Relaxed surfaces of Sn13HgSe26 (R-3)

Miller indices refer to the conventional cell with roughly a = 13.9 Å, c = 19.4 Å. A slab's termination, or an adsorbate's site, needn't be the most stable one. Unless it was free, the lattice is the bulk crystal's, which may come from another functional.

A (11-23) slab (3 Hg, 78 Se and 39 Sn atoms), relaxed in r2SCAN+rVV10 with the first 45 atoms held:
120
Lattice="10.2456 0 0 -0.7944 22.1737 0 0 0 28.2635" pbc="T T F"
Se 1.383 3.778 11.546
Sn -0.037 6.099 11.589
Se 8.696 8.364 11.737
Se 5.761 13.141 11.833
Sn 4.106 15.225 12.064
Se 2.784 17.616 12.064
Se 0.61 0.044 12.297
Sn 9.443 2.338 12.293
Se 7.991 4.699 12.391
Se 5.14 9.232 12.712
Hg 3.534 11.595 12.734
Se 1.928 13.957 12.756
Se 9.323 18.49 13.078
Se 7.252 0.971 13.171
Sn 7.871 20.851 13.176
Se 4.284 5.573 13.405
Sn 2.962 7.965 13.404
Se 1.307 10.048 13.635
Se 8.617 14.825 13.732
Sn 7.105 17.091 13.88
Se 5.686 19.412 13.923
Se 3.546 1.823 14.077
Sn 2.146 4.107 14.137
Se 0.689 6.428 14.246
Se 7.914 11.088 14.429
Sn 6.397 13.36 14.359
Se 4.947 15.687 14.623
Se 1.956 20.184 14.724
Sn 1.449 0.27 14.889
Se 10.143 2.685 14.921
Sn 8.657 5.044 15.081
Se 7.171 7.404 15.241
Sn 5.62 9.818 15.273
Se 4.318 12.078 15.439
Se 1.327 16.575 15.539
Se 8.606 21.174 15.733
Sn -0.123 18.902 15.804
Se 6.379 3.66 15.917
Sn 4.922 5.981 16.025
Se 3.522 8.265 16.085
Se 0.588 12.85 16.239
Sn 9.414 15.171 16.282
Se 7.902 17.437 16.43
Se 5.761 0.04 16.527
Se 2.784 4.515 16.757
Se 6.464 4.389 7.125
Se 4.458 8.403 7.163
Se 6.724 8.98 7.299
Se 0.279 13.395 7.439
Se 7.744 17.174 7.522
Se 2.402 4.897 7.914
Sn 4.631 5.958 7.912
Se 5.894 0.222 8.014
Se -0.332 9.382 8.21
Se 6.85 13.083 8.169
Se 1.912 0.435 8.316
Sn 8.604 14.987 8.28
Sn 8.924 11.675 8.575
Se 4.157 18.718 8.639
Hg 3.205 2.587 8.828
Se 0.576 19.227 8.944
Sn 3.057 21.131 8.9
Se 9.355 5.748 9.01
Sn 7.837 7.842 9.325
Se 3.431 15.001 9.275
Sn 7.132 4.201 9.64
Sn 2.088 17.272 9.597
Se 8.713 2.037 9.692
Se 2.676 11.189 9.904
Sn 8.619 18.11 9.971
Sn 1.404 13.463 10.215
Se 5.691 6.486 10.252
Sn 6.458 0.687 10.52
Se -0.322 15.651 10.455
Se 7.192 20.469 10.497
Se 5.063 2.919 10.776
Se 2.123 7.53 10.804
Sn 0.708 9.821 11.065
Se 9.331 12.006 11.094
Se 6.317 16.697 11.219
Sn 4.985 19.046 11.328
Se 3.528 21.32 11.462
Sn 4.121 2.136 16.75
Se -0.137 9.114 16.858
Sn 8.637 11.398 17.009
Se 7.25 13.731 17.198
Se 4.233 18.428 17.416
Se 1.973 0.819 17.498
Hg 2.624 20.658 17.564
Se 9.419 5.498 17.726
Sn 7.896 7.802 17.868
Se 6.466 10.056 17.911
Se 3.581 14.638 17.914
Sn 2.137 16.988 18.099
Se 8.623 1.924 18.191
Se 0.432 19.029 18.392
Sn 7.087 4.096 18.559
Se 5.697 6.372 18.627
Sn 1.397 13.119 18.691
Sn 6.358 0.307 19.003
Se 2.893 11.089 19.138
Se 0.094 15.422 19.066
Sn 0.808 9.491 19.299
Se 5.033 2.589 19.394
Se 9.489 11.656 19.752
Se 7.704 21.052 19.806
Sn 7.766 14.007 19.915
Se 6.927 16.533 19.927
Se 2.134 7.389 19.972
Sn 4.989 18.923 19.991
Sn 0.014 5.917 20.189
Sn 4.702 15.326 20.152
Se 3.627 21.251 20.255
Se 8.718 8.077 20.419
Sn 9.533 2.401 20.533
Se 1.427 3.751 20.691
Se 2.995 17.14 20.838
Se 7.999 4.407 21.131
Se 5.512 13.145 21.094
Se 9.026 0.145 21.689

A (01-12) slab (2 Hg, 52 Se and 26 Sn atoms), relaxed in r2SCAN+rVV10:
80
Lattice="10.2456 0 0 0 13.9164 0 0 0 30.3717" pbc="T T F"
Se 0.005 10.276 7.16
Se 1.525 0.129 7.692
Sn 9.787 12.456 8.207
Se 2.301 3.7 8.337
Se 2.311 7.341 8.391
Se 8.126 0.458 8.505
Se 8.875 4.225 8.554
Sn 0.182 2.206 8.722
Sn 0.461 5.864 9.43
Se 3.373 11.151 9.368
Sn 1.079 9.34 9.514
Se 4.361 1.062 10.104
Se 9.232 7.875 10.112
Sn 2.272 13.333 10.347
Se 5.042 4.961 10.684
Se 10.179 11.761 10.679
Sn 3.014 3.338 10.855
Se 5.791 8.732 11.107
Se 0.732 1.521 11.197
Sn 8.542 0.011 11.361
Hg 3.386 6.915 11.597
Se 1.198 5.049 11.766
Se 6.33 12.304 11.751
Sn 4.079 10.523 11.977
Se 1.915 9.043 12.137
Se 7.136 2.23 12.365
Sn 4.955 0.552 12.699
Se 7.904 5.899 12.874
Se 2.81 12.804 12.89
Sn 5.633 4.439 13.276
Se 3.522 2.685 13.472
Se 8.632 9.666 13.473
Sn 6.402 8.075 13.57
Se 9.293 13.345 14.08
Se 4.348 6.491 14.255
Sn 7.108 11.725 14.373
Se 10.052 3.22 14.591
Se 4.942 10.161 14.587
Sn 7.893 1.604 14.975
Se 5.702 0 15.216
Se 0.572 6.958 15.156
Sn 8.626 5.354 15.396
Se 6.468 3.739 15.78
Se 1.332 10.713 15.784
Sn 9.411 9.15 15.999
Se 1.926 0.467 16.117
Se 7.226 7.53 16.291
Sn 10.117 12.8 16.802
Se 2.752 4.273 16.899
Se 7.888 11.209 16.899
Sn 0.641 2.52 17.095
Se 8.616 1.059 17.497
Se 3.464 8.071 17.482
Sn 1.319 6.407 17.673
Se 9.384 4.728 18.007
Se 4.359 11.832 18.235
Sn 2.195 10.351 18.395
Se 5.075 1.909 18.606
Se 10.189 8.57 18.621
Hg 2.887 0.043 18.775
Sn 7.978 6.947 19.011
Se 5.542 5.437 19.174
Se 0.482 12.142 19.265
Sn 3.26 3.62 19.517
Se 1.232 1.997 19.688
Se 6.34 9.114 19.693
Sn 4.002 7.541 20.025
Se 1.912 5.896 20.268
Se 7.287 13 20.26
Sn 5.813 1.095 20.941
Sn 5.194 11.535 20.858
Se 2.901 9.724 21.004
Sn 6.092 4.752 21.649
Se 7.644 2.733 21.818
Se 8.394 6.5 21.867
Se 3.973 3.258 22.035
Se 3.962 13.534 21.981
Sn 6.732 8.419 22.165
Se 4.749 6.829 22.68
Se 6.269 10.599 23.212

A (4-1-32) slab (4 Hg, 104 Se and 52 Sn atoms), relaxed in r2SCAN+rVV10 with the first 54 atoms held:
160
Lattice="10.2456 0 0 -3.1774 32.9917 0 0 0 27.2101" pbc="T T F"
Sn 3.756 4.706 11.926
Sn 6.414 7.337 11.922
Sn 4.808 32.453 11.914
Sn 0.757 2.102 11.977
Sn -0.803 9.675 11.993
Sn 2.146 12.231 12.031
Sn 8.657 13.561 12.028
Sn 4.922 14.891 12.025
Hg 1.945 30.057 12.028
Sn 7.871 17.446 12.063
Sn 0.654 19.784 12.134
Sn 3.312 22.416 12.129
Sn 6.311 25.019 12.078
Sn -0.918 27.66 12.142
Se 4.966 20.787 13.449
Se 8.785 1.689 13.537
Se 1.134 22.017 13.517
Se 2.177 0.441 13.598
Se 5.079 3.025 13.628
Se 1.483 4.224 13.611
Se 7.965 5.617 13.616
Se 4.316 6.823 13.597
Se 0.61 8.066 13.628
Se 7.252 9.34 13.582
Se 3.546 10.583 13.613
Se -0.102 11.789 13.594
Se 6.379 13.182 13.6
Se 2.784 14.381 13.582
Se 5.686 16.966 13.612
Se 1.956 18.078 13.625
Se -1.64 19.492 13.63
Se 7.823 23.321 13.586
Se 4.152 24.561 13.599
Se 0.533 25.836 13.611
Se 7.108 27.076 13.624
Se 6.325 30.906 13.58
Se 2.73 32.32 13.585
Se -0.922 15.717 13.674
Se 3.552 28.38 13.693
Se -0.281 29.61 13.761
Sn 5.603 22.737 15.068
Sn -1.626 25.379 15.132
Sn 1.373 27.982 15.081
Sn 4.031 30.614 15.076
Sn 7.06 32.951 15.147
Sn 2.94 2.515 15.185
Sn 9.451 3.845 15.182
Sn 5.717 5.175 15.18
Sn 8.665 7.731 15.217
Sn 7.105 15.304 15.233
Hg 2.74 20.341 15.182
Sn 1.449 10.069 15.288
Sn 4.106 12.7 15.284
Sn -0.123 17.945 15.296
Se 2.522 5.072 7.03
Se 6.254 7.075 7.09
Se 4.611 15.31 7.138
Se 7.318 18.067 7.142
Se 4.429 32.664 7.103
Se 8.947 10.082 7.248
Se 1.564 12.816 7.205
Se 0.158 20.349 7.193
Se 2.852 23.092 7.208
Se -1.63 28.093 7.163
Se 2.123 29.317 7.193
Se -0.032 2.473 7.284
Se 6.034 25.324 7.268
Sn 7.682 23.387 8.511
Hg 4.274 6.37 8.584
Sn 2.857 31.348 8.566
Sn 7.317 8.677 8.674
Sn 2.969 14.301 8.844
Sn 0.036 29.263 8.752
Sn 8.702 1.259 8.875
Sn -0.012 11.652 8.903
Sn 5.703 16.962 8.85
Sn -1.552 19.38 8.915
Sn 1.314 21.875 8.941
Sn 1.313 4.047 8.963
Sn 4.114 24.503 8.968
Sn 7.124 27.114 9.028
Se 0.497 31.68 9.642
Se 5.372 9.159 10.338
Se 5.652 22.849 10.319
Se -1.749 25.278 10.332
Se 2.936 2.504 10.437
Se 2.326 6.321 10.44
Se 1.45 10.118 10.44
Se 8.033 11.48 10.406
Se 4.33 12.716 10.432
Se 7.148 15.326 10.387
Se 3.488 16.555 10.416
Se -0.161 17.771 10.442
Se 2.77 20.299 10.432
Se 4.818 26.702 10.416
Se 6.668 1.254 10.456
Se 8.823 7.523 10.501
Se 0.714 13.995 10.519
Se 6.439 19.089 10.512
Se -0.945 21.56 10.461
Se 1.127 27.689 10.488
Se 4.242 30.29 10.475
Se -3.122 32.898 10.481
Se 9.562 3.858 10.64
Se 5.995 5.055 10.622
Se 1.976 24.114 10.571
Se -2.422 29.155 10.592
Se 1.868 12.351 16.589
Se 8.546 13.548 16.57
Se 7.108 21.243 16.618
Se 2.709 26.284 16.639
Se 7.149 3.411 16.691
Se 9.285 9.884 16.709
Se 7.807 17.5 16.729
Se 0.443 20.108 16.735
Se 3.558 22.709 16.722
Se 5.63 28.837 16.749
Se -1.754 31.308 16.698
Se 4.374 0.851 16.794
Se 0.714 2.08 16.823
Se 3.532 4.69 16.778
Se -0.17 5.926 16.804
Se 6.413 7.288 16.77
Se 5.537 11.085 16.77
Se 4.926 14.903 16.773
Se 1.195 16.152 16.754
Se -0.133 23.696 16.794
Se 1.915 30.099 16.778
Se 4.846 32.627 16.768
Se 2.491 8.247 16.872
Se 6.435 25.12 16.879
Se -0.967 27.549 16.891
Se 4.188 18.718 17.569
Sn 6.549 13.359 18.247
Sn 7.806 23.283 18.182
Sn 0.571 25.895 18.242
Sn 7.874 5.754 18.307
Sn -0.839 16.147 18.335
Sn 3.371 28.523 18.269
Sn 6.237 31.017 18.295
Sn 2.16 0.445 18.36
Sn 4.893 3.105 18.366
Sn 0.546 8.729 18.536
Sn 4.649 21.135 18.458
Hg 3.589 11.036 18.626
Sn 1.828 19.05 18.644
Sn 7.249 27.011 18.699
Se 7.894 14.933 19.926
Se -1.349 25.073 19.943
Se 6.298 4.59 20.005
Se 9.161 7.325 19.962
Se 2.562 21.081 20.017
Se 6.315 22.305 20.047
Se 1.833 27.306 20.002
Se 4.527 30.049 20.017
Se 3.251 2.096 20.072
Se 1.609 10.331 20.12
Se 0.256 17.734 20.107
Se -2.633 32.331 20.068
Se 5.341 12.334 20.18

A (12-32) slab (3 Hg, 78 Se and 39 Sn atoms), relaxed in r2SCAN+rVV10 with the first 46 atoms held:
120
Lattice="15.0406 0 0 1.0822 17.2472 0 0 0 26.6313" pbc="T T F"
Se 14.11 3.514 10.968
Sn 13.772 9.539 11.105
Se 12.59 7.056 11.271
Se 13.117 15.696 11.25
Se 10.672 2.011 11.488
Sn 12.203 13.171 11.459
Se 11.166 10.606 11.663
Sn 10.704 16.879 11.747
Se 9.7 14.196 11.91
Se 9.044 5.69 11.988
Hg 8.061 3.009 12.079
Sn 8.603 11.633 12.079
Se 7.079 0.328 12.169
Se 7.505 9.07 12.247
Sn 6.501 6.386 12.411
Se 6.039 12.66 12.495
Se 5.451 4.007 12.669
Sn 5.002 10.095 12.699
Se 4.088 7.569 12.907
Se 4.615 16.21 12.887
Sn 3.434 13.727 13.053
Se 2.012 2.505 13.19
Se 2.577 11.134 13.173
Se 1.063 14.774 13.391
Se 0.524 5.979 13.453
Sn 2.153 17.209 13.528
Sn 14.53 3.445 13.628
Se 13.561 0.955 13.833
Se 14.101 9.554 13.818
Sn 13.043 7.041 13.912
Se 12.075 4.507 14.125
Se 12.651 13.144 14.143
Se 10.624 8.097 14.45
Sn 11.682 10.61 14.356
Se 11.165 16.696 14.434
Sn 10.195 14.206 14.64
Sn 7.532 0.443 14.74
Se 9.161 11.672 14.815
Se 8.621 2.877 14.877
Se 7.107 6.517 15.095
Se 7.672 15.147 15.078
Sn 6.251 3.924 15.215
Se 5.07 1.441 15.381
Se 5.597 10.082 15.361
Sn 4.683 7.556 15.569
Se 4.234 13.644 15.599
Se 3.924 3.845 6.565
Se 3.552 7.623 7.175
Se 1.322 11.439 7.297
Se 3.688 16.485 7.283
Sn 3.044 1.726 7.622
Se 14.712 14.6 7.719
Se 12.138 0.872 7.794
Sn 2.427 5.546 7.917
Sn 15.966 17.157 7.92
Se 0.669 2.599 7.956
Se 14.946 6.095 8.008
Hg 1.759 9.158 8.31
Se 9.041 7.933 8.39
Sn 14.228 12.072 8.513
Se 12.989 9.776 8.642
Se 11.14 4.618 8.665
Sn 12.516 15.715 8.707
Se 11.585 13.2 8.814
Sn 10.146 2.207 8.978
Se 7.699 3.239 8.967
Se 10.081 16.779 9.087
Se 7.973 11.506 9.287
Sn 8.835 5.553 9.4
Se 6.515 15.065 9.438
Sn 7.042 8.947 9.659
Se 5.945 6.536 9.836
Se 4.602 10.167 9.908
Sn 5.639 12.694 9.933
Se 4.027 1.529 10.017
Sn 4.24 16.153 10.157
Se 3.122 13.682 10.263
Se 2.658 4.991 10.462
Sn 1.49 2.544 10.582
Sn 15.094 6.079 10.631
Se 1.692 17.206 10.596
Se 1.161 8.531 10.874
Se 14.68 12.166 11.113
Se 3.604 4.97 15.654
Se 2.155 8.563 15.949
Sn 3.19 11.265 15.883
Se 1.455 0.17 16.14
Hg 1.799 14.728 16.191
Sn 1.013 5.98 16.332
Se 15.698 11.889 16.352
Se 14.963 3.47 16.479
Se 13.555 7.074 16.641
Se 14.145 15.506 16.614
Sn 13.9 0.761 16.734
Sn 12.422 4.443 16.699
Se 11.616 2.04 17.1
Sn 10.869 8.106 17.061
Se 12.101 10.551 17.059
Se 10.679 14.155 17.273
Sn 9.566 11.664 17.445
Se 8.042 0.365 17.627
Sn 8.041 15.179 17.671
Se 10.426 5.665 17.836
Sn 5.528 1.351 17.94
Se 6.612 3.957 17.883
Se 8.772 9.229 18.027
Sn 4.096 4.866 18.224
Se 5.067 7.403 18.341
Sn 2.636 8.594 18.539
Se 3.821 10.972 18.452
Se 7.543 12.805 18.592
Se 5.837 16.22 18.6
Sn 1.111 11.986 18.892
Se 1.731 6.049 18.995
Sn 15.065 15.284 19.032
Se 3.484 2.545 19.11
Se 2.395 14.246 19.098
Se 14.34 0.488 19.401
Se 0.739 9.641 19.934
Se 13.958 13.155 19.863

A (11-20) slab (2 Hg, 52 Se and 26 Sn atoms), relaxed in r2SCAN+rVV10 with the first 36 atoms held:
80
Lattice="10.2456 0 0 1.5887 14.9565 0 0 0 29.7672" pbc="T T F"
Se 6.701 4.769 11.861
Sn 3.735 1.205 11.968
Se 2.255 12.307 11.987
Se 10.297 6.053 12.453
Sn 3.054 9.603 12.519
Se 5.961 13.557 12.468
Sn 0.786 3.538 13.012
Se 9.557 14.637 12.989
Se 3.691 7.152 13.164
Se 1.486 0.946 13.572
Se 7.523 8.296 13.621
Sn 10.283 12.024 13.575
Sn 8.003 5.687 13.933
Se 5.135 2.031 14.098
Se 11.079 9.507 14.109
Se 8.841 3.171 14.595
Se 4.504 10.637 14.62
Sn 7.283 14.363 14.72
Sn 5.345 8.072 15.048
Se 8.124 11.798 15.147
Se 2.199 4.307 15.173
Se 5.905 5.447 15.669
Se 1.549 12.928 15.658
Sn 3.037 1.791 15.834
Se 5.105 14.139 16.146
Se 9.554 6.532 16.195
Sn 2.346 10.41 16.192
Se 7.349 0.327 16.603
Sn 10.254 3.941 16.755
Se 3.072 7.798 16.778
Sn 9.574 12.832 17.248
Se 0.743 1.425 17.314
Se 6.667 8.878 17.299
Sn 7.305 6.274 17.799
Se 10.374 10.127 17.78
Se 4.339 2.709 17.906
Se 5.498 9.054 6.91
Se 2.229 11.098 7.806
Se 7.151 4.634 7.98
Sn 6.257 6.975 8.149
Se 0.649 5.079 8.43
Sn 3.661 9.194 8.845
Se 10.18 13.845 9.125
Se 3.967 6.633 9.273
Se 2.157 0.6 9.458
Sn 1.372 3.026 9.611
Se 8.155 7.857 9.692
Sn 11.079 11.382 9.953
Sn 8.71 5.319 10.089
Se 5.705 1.234 10.193
Se 1.391 8.849 10.551
Se 5.051 10.144 10.823
Se 9.386 2.647 10.9
Sn 8.174 13.897 10.947
Sn 11.822 14.94 11.113
Se 8.765 11.243 11.32
Se 3.028 3.793 11.46
Hg 5.886 7.437 11.49
Hg 5.154 0.041 18.277
Se 8.012 3.685 18.307
Se 3.863 11.191 18.447
Sn 0.807 7.495 18.655
Sn 4.455 8.538 18.82
Se 1.654 4.831 18.867
Se 7.578 12.291 18.944
Se 11.238 13.586 19.216
Se 5.335 6.244 19.574
Sn 2.33 2.16 19.678
Sn 1.549 11.053 19.814
Se 4.473 14.578 20.075
Sn 9.668 4.452 20.156
Se 8.883 6.878 20.309
Se 7.072 0.846 20.494
Se 2.449 8.59 20.642
Sn 8.967 13.24 20.922
Se 10.391 2.399 21.338
Sn 4.783 0.503 21.618
Se 3.889 2.844 21.787
Se 10.399 11.336 21.961
Se 7.13 13.381 22.857

A (13-44) slab (4 Hg, 104 Se and 52 Sn atoms), relaxed in r2SCAN+rVV10 with the first 80 atoms held:
160
Lattice="17.2811 0 0 -7.0162 22.5429 0 0 0 22.8654" pbc="T T F"
Sn 6.046 0.847 9.877
Se -3.411 15.614 9.946
Se 6.889 3.441 10.048
Se 15.545 3.452 10.025
Se 1.733 5.052 9.97
Se -0.171 8.599 10.005
Se 12.071 10.439 9.995
Sn 9.446 11.335 10.036
Se 10.332 13.865 10.049
Se 5.058 15.614 10.01
Sn 2.464 16.504 10.023
Sn 5.961 18.237 9.99
Se 3.449 1.676 10.067
Se 12.082 1.702 10.079
Sn 9.441 2.405 10.071
Sn 12.967 4.231 10.092
Se 10.343 5.128 10.133
Sn -0.707 5.984 10.06
Se 13.833 6.833 10.069
Se 5.304 6.968 10.124
Hg 2.566 7.783 10.064
Sn 11.207 7.783 10.064
Se 8.58 8.734 10.059
Sn 5.839 9.583 10.068
Se -1.756 12.126 10.081
Se 6.869 12.115 10.103
Sn 12.973 13.162 10.057
Se 1.684 13.891 10.061
Se -0.081 17.34 10.077
Se 8.534 17.336 10.061
Se -5.255 19.04 10.076
Se 3.371 19.07 10.052
Sn 9.437 19.873 10.138
Se -1.803 20.77 10.052
Se 6.863 20.774 10.067
Sn -4.348 21.606 10.106
Se -6.942 22.496 10.119
Se 3.399 10.515 10.158
Se 1.527 22.496 10.182
Sn -0.913 14.72 10.251
Sn -0.028 8.63 12.614
Se 6 0.854 12.747
Se 14.812 0.855 12.683
Sn 6.903 3.477 12.727
Se 12.94 12.836 12.707
Se 11.036 16.383 12.742
Se 5.997 18.222 12.732
Sn 3.406 1.745 12.76
Se 0.861 2.581 12.814
Se 9.476 2.577 12.798
Se 4.313 4.311 12.789
Se 12.968 4.28 12.813
Se -0.861 6.01 12.789
Se 7.805 6.014 12.804
Sn 13.875 6.846 12.843
Se -2.626 9.459 12.804
Se 6.007 9.486 12.816
Sn 3.366 10.188 12.808
Se 0.814 11.225 12.785
Se 9.471 11.236 12.762
Sn 6.893 12.015 12.829
Sn 10.5 13.767 12.797
Se 7.759 14.617 12.806
Hg -3.508 15.567 12.801
Sn 5.132 15.567 12.801
Se 2.506 16.517 12.796
Sn -0.235 17.367 12.805
Sn 3.372 19.119 12.773
Se 0.794 19.898 12.841
Se 9.451 19.909 12.818
Sn 6.899 20.946 12.794
Se 4.257 21.648 12.786
Se -4.39 21.674 12.798
Sn 10.379 5.114 12.875
Se 2.469 7.736 12.919
Se 11.281 7.737 12.856
Se 4.268 12.912 12.87
Se -0.771 14.751 12.861
Se -2.675 18.298 12.895
Sn -6.988 22.503 12.988
Se 7.566 6.455 6.569
Se 4.007 13.215 6.624
Se -2.942 18.658 6.647
Se 0.706 2.865 6.659
Se -2.813 9.843 6.654
Se 10.901 16.859 6.683
Se 4.535 21.9 6.741
Se 14.548 1.257 6.795
Se 7.511 14.778 6.901
Se 2.791 7.616 6.973
Se 0.691 11.344 6.965
Se 0.707 19.544 6.99
Se 4.383 4.257 7.228
Se 11.078 7.912 7.224
Se 9.495 11.236 7.205
Se 5.816 0.663 7.251
Se -0.832 6.117 7.321
Se -0.86 14.691 7.311
Se 2.524 16.498 7.341
Se 6.023 18.162 7.258
Sn 17.161 0.249 7.386
Sn 15.52 3.619 7.406
Se 12.952 4.438 7.381
Sn 1.919 5.144 7.406
Sn 8.464 8.708 7.439
Se 5.99 9.685 7.424
Sn 12.084 10.443 7.392
Se 12.898 13.047 7.364
Sn 5.026 15.483 7.361
Sn -5.357 19.179 7.447
Se 9.312 20.048 7.407
Se -4.573 21.77 7.366
Sn 11.951 1.761 7.457
Se 9.557 2.791 7.481
Sn 5.174 6.707 7.539
Sn -1.732 12.111 7.472
Sn 1.609 13.731 7.452
Sn 8.468 17.096 7.458
Sn -1.476 20.642 7.46
Hg 2.239 21.479 7.714
Hg 14.1 1.872 15.151
Sn 11.166 16.643 15.327
Sn 0.534 2.708 15.405
Sn 4.415 4.171 15.418
Sn 7.871 6.254 15.408
Sn -2.551 9.62 15.414
Sn 0.79 11.239 15.393
Se 10.349 13.666 15.441
Sn 7.875 14.642 15.427
Se 6.782 20.56 15.385
Sn 4.388 21.589 15.408
Sn 6.194 0.559 15.48
Se 3.631 1.58 15.5
Se 7.027 3.303 15.458
Se 13.816 6.852 15.524
Sn 11.314 7.868 15.504
Se 3.441 10.303 15.502
Sn 4.255 12.907 15.473
Se -0.11 17.234 15.544
Sn -2.861 18.206 15.459
Se 3.387 18.912 15.485
Sn 0.819 19.732 15.459
Se 0.259 0.145 15.614
Se 10.317 5.188 15.608
Se -0.082 8.659 15.554
Se 5.262 15.438 15.642
Se -5.325 19.094 15.638
Se 6.844 12.114 15.66
Se 15.632 3.806 15.875
Se -1.633 12.006 15.9
Se -3.733 15.734 15.892
Se 8.829 8.572 15.964
Se 11.805 1.451 16.125
Se 1.791 22.093 16.07
Se 2 4.693 16.218
Se 5.438 6.491 16.182
Se 12.332 10.136 16.242
Se 1.871 13.507 16.212
Se -1.648 20.485 16.206
Se 8.773 16.896 16.296

A (01-11) slab (4 Hg, 104 Se and 52 Sn atoms), relaxed in r2SCAN+rVV10 with the first 58 atoms held:
160
Lattice="13.9164 0 0 -6.9582 22.5609 0 0 0 27.9002" pbc="T T F"
Sn 3.643 7.718 11.524
Se 6.958 16.943 11.635
Se 5.895 9.233 11.847
Se 6.376 13.144 11.797
Sn -4.429 22.33 11.79
Se 5.373 5.483 12.02
Se 4.791 1.512 12.073
Sn 8.565 14.809 12.154
Se -2.694 20.271 12.259
Sn 7.522 7.151 12.372
Se -3.19 16.397 12.411
Sn 6.958 3.228 12.473
Se -3.768 12.62 12.535
Sn -0.563 21.866 12.574
Se 9.652 8.746 12.687
Sn -1.607 14.208 12.792
Se 8.543 0.973 12.926
Se 9.126 4.944 12.873
Se 0.583 15.873 13.149
Se 1.063 19.784 13.099
Sn 11.388 6.688 13.156
Se 0 12.075 13.311
Sn 3.315 21.299 13.422
Se -1.049 4.402 13.571
Se -0.457 8.219 13.591
Sn 2.171 13.687 13.617
Se 12.157 0.604 13.741
Sn 1.114 6.064 13.728
Se 4.742 19.17 13.932
Se 4.253 15.413 13.968
Se 3.743 11.576 14.119
Se 3.216 7.776 14.223
Hg 6.958 20.956 14.171
Se 2.217 0.181 14.41
Se 2.705 3.938 14.374
Sn 5.844 13.287 14.614
Se -5.198 18.747 14.601
Sn 4.787 5.664 14.725
Se 7.415 11.132 14.751
Se 8.007 14.95 14.771
Sn -3.315 20.613 14.92
Se 6.958 7.276 15.031
Se 6.376 3.478 15.193
Sn 9.487 12.664 15.186
Se -1.063 22.128 15.243
Se -1.585 18.378 15.416
Se -2.167 14.407 15.469
Sn 8.565 5.143 15.55
Se -2.694 10.605 15.655
Se 10.726 6.731 15.807
Sn 0.563 20.046 15.768
Se 10.148 2.954 15.931
Sn 0 16.123 15.869
Sn -0.563 12.2 15.97
Se 2.694 21.641 16.083
Sn 12.309 4.542 16.188
Se 1.585 13.868 16.322
Se 2.167 17.839 16.269
Se 10.113 2.644 6.877
Se -1.87 16.322 7.133
Se 11.021 8.529 7.235
Hg -0.005 17.96 7.408
Se 1.947 19.582 7.451
Se 9.623 0.471 7.565
Se 0.952 11.5 7.571
Se 2.089 15.666 7.928
Se 0.911 7.802 7.957
Sn -0.82 9.718 8.019
Se 5.843 18.575 7.967
Se 0.331 4.131 8.097
Se 4.937 10.995 8.184
Sn 12.217 2.671 8.291
Se 13.448 0.409 8.351
Se 3.936 3.19 8.392
Sn 3.453 17.806 8.44
Sn 2.628 9.692 8.599
Se 5.443 15.047 8.631
Sn 1.679 2.009 8.943
Se 4.356 7.438 8.89
Sn 6.918 12.804 9.132
Sn 7.458 16.81 9.101
Se -4.418 18.369 9.238
Se -3.782 22.271 9.166
Sn 6.424 9.061 9.313
Se 8.571 10.56 9.298
Se 9.11 14.597 9.412
Sn 5.318 1.351 9.543
Se 8.005 6.898 9.649
Sn -2.537 16.531 9.64
Se 7.491 2.978 9.74
Sn 10.265 8.511 9.848
Se -0.072 21.76 9.858
Sn 9.088 0.827 10.146
Se -1.084 14.158 10.156
Se -1.631 10.204 10.414
Sn 1.05 15.809 10.363
Se -0.5 17.975 10.419
Se 11.651 6.303 10.505
Se 11.233 2.531 10.688
Hg -0.004 7.849 10.716
Se 3.728 21.258 10.722
Se 2.692 13.636 10.973
Se 3.217 17.519 11.033
Sn 12.805 0.351 11.171
Se 1.802 5.798 11.22
Se 2.188 9.852 11.153
Sn 4.777 15.321 11.292
Se 7.408 20.794 11.35
Se 1.09 2.071 11.484
Se 1.018 10.07 16.414
Sn 4.439 19.63 16.531
Se 0.545 6.259 16.597
Se 0.02 2.417 16.674
Sn 3.309 11.655 16.846
Se 5.906 17.327 16.935
Se 6.48 21.219 16.915
Sn 2.184 4.124 16.967
Se 4.685 9.429 17.074
Sn -5.866 19.085 17.13
Se 5.293 13.41 17.207
Se 3.632 1.834 17.349
Se 4.279 5.684 17.437
Hg 6.951 11.288 17.7
Se -4.345 16.834 17.668
Se -3.689 20.621 17.66
Se 9.224 13.06 17.851
Sn 5.881 3.385 18.035
Se 7.462 1.264 18.224
Sn -3.258 10.886 18.172
Sn -2.158 18.414 18.213
Se 8.071 5.067 18.348
Sn 9.473 2.798 18.415
Se 8.639 9.247 18.353
Se -0.482 16.324 18.628
Se 0.001 20.051 18.563
Se -1.11 12.451 18.674
Sn 1.678 17.956 18.803
Se 11.748 4.792 18.891
Sn 0.645 10.398 18.976
Sn -0.565 2.594 19.226
Sn -0.123 6.719 19.238
Se 3.738 19.705 19.167
Se -1.577 9.004 19.405
Se 2.604 12.027 19.381
Sn 5.367 17.521 19.48
Se 11.146 1.269 19.64
Sn 4.461 9.218 19.616
Se 1.542 4.305 19.728
Sn 3.001 2.146 19.831
Se 7.36 19.353 19.858
Se 3.171 16.188 19.961
Sn -5.027 17.307 20.12
Se 2.02 8.46 20.191
Se 5.934 7.26 20.271
Se 0.977 0.722 20.37
Se 5.14 3.158 20.633
Se 5.903 11.039 20.649
Se 6.973 15.763 20.711
Se -2.823 18.263 20.841
Sn 7.747 9.08 20.996
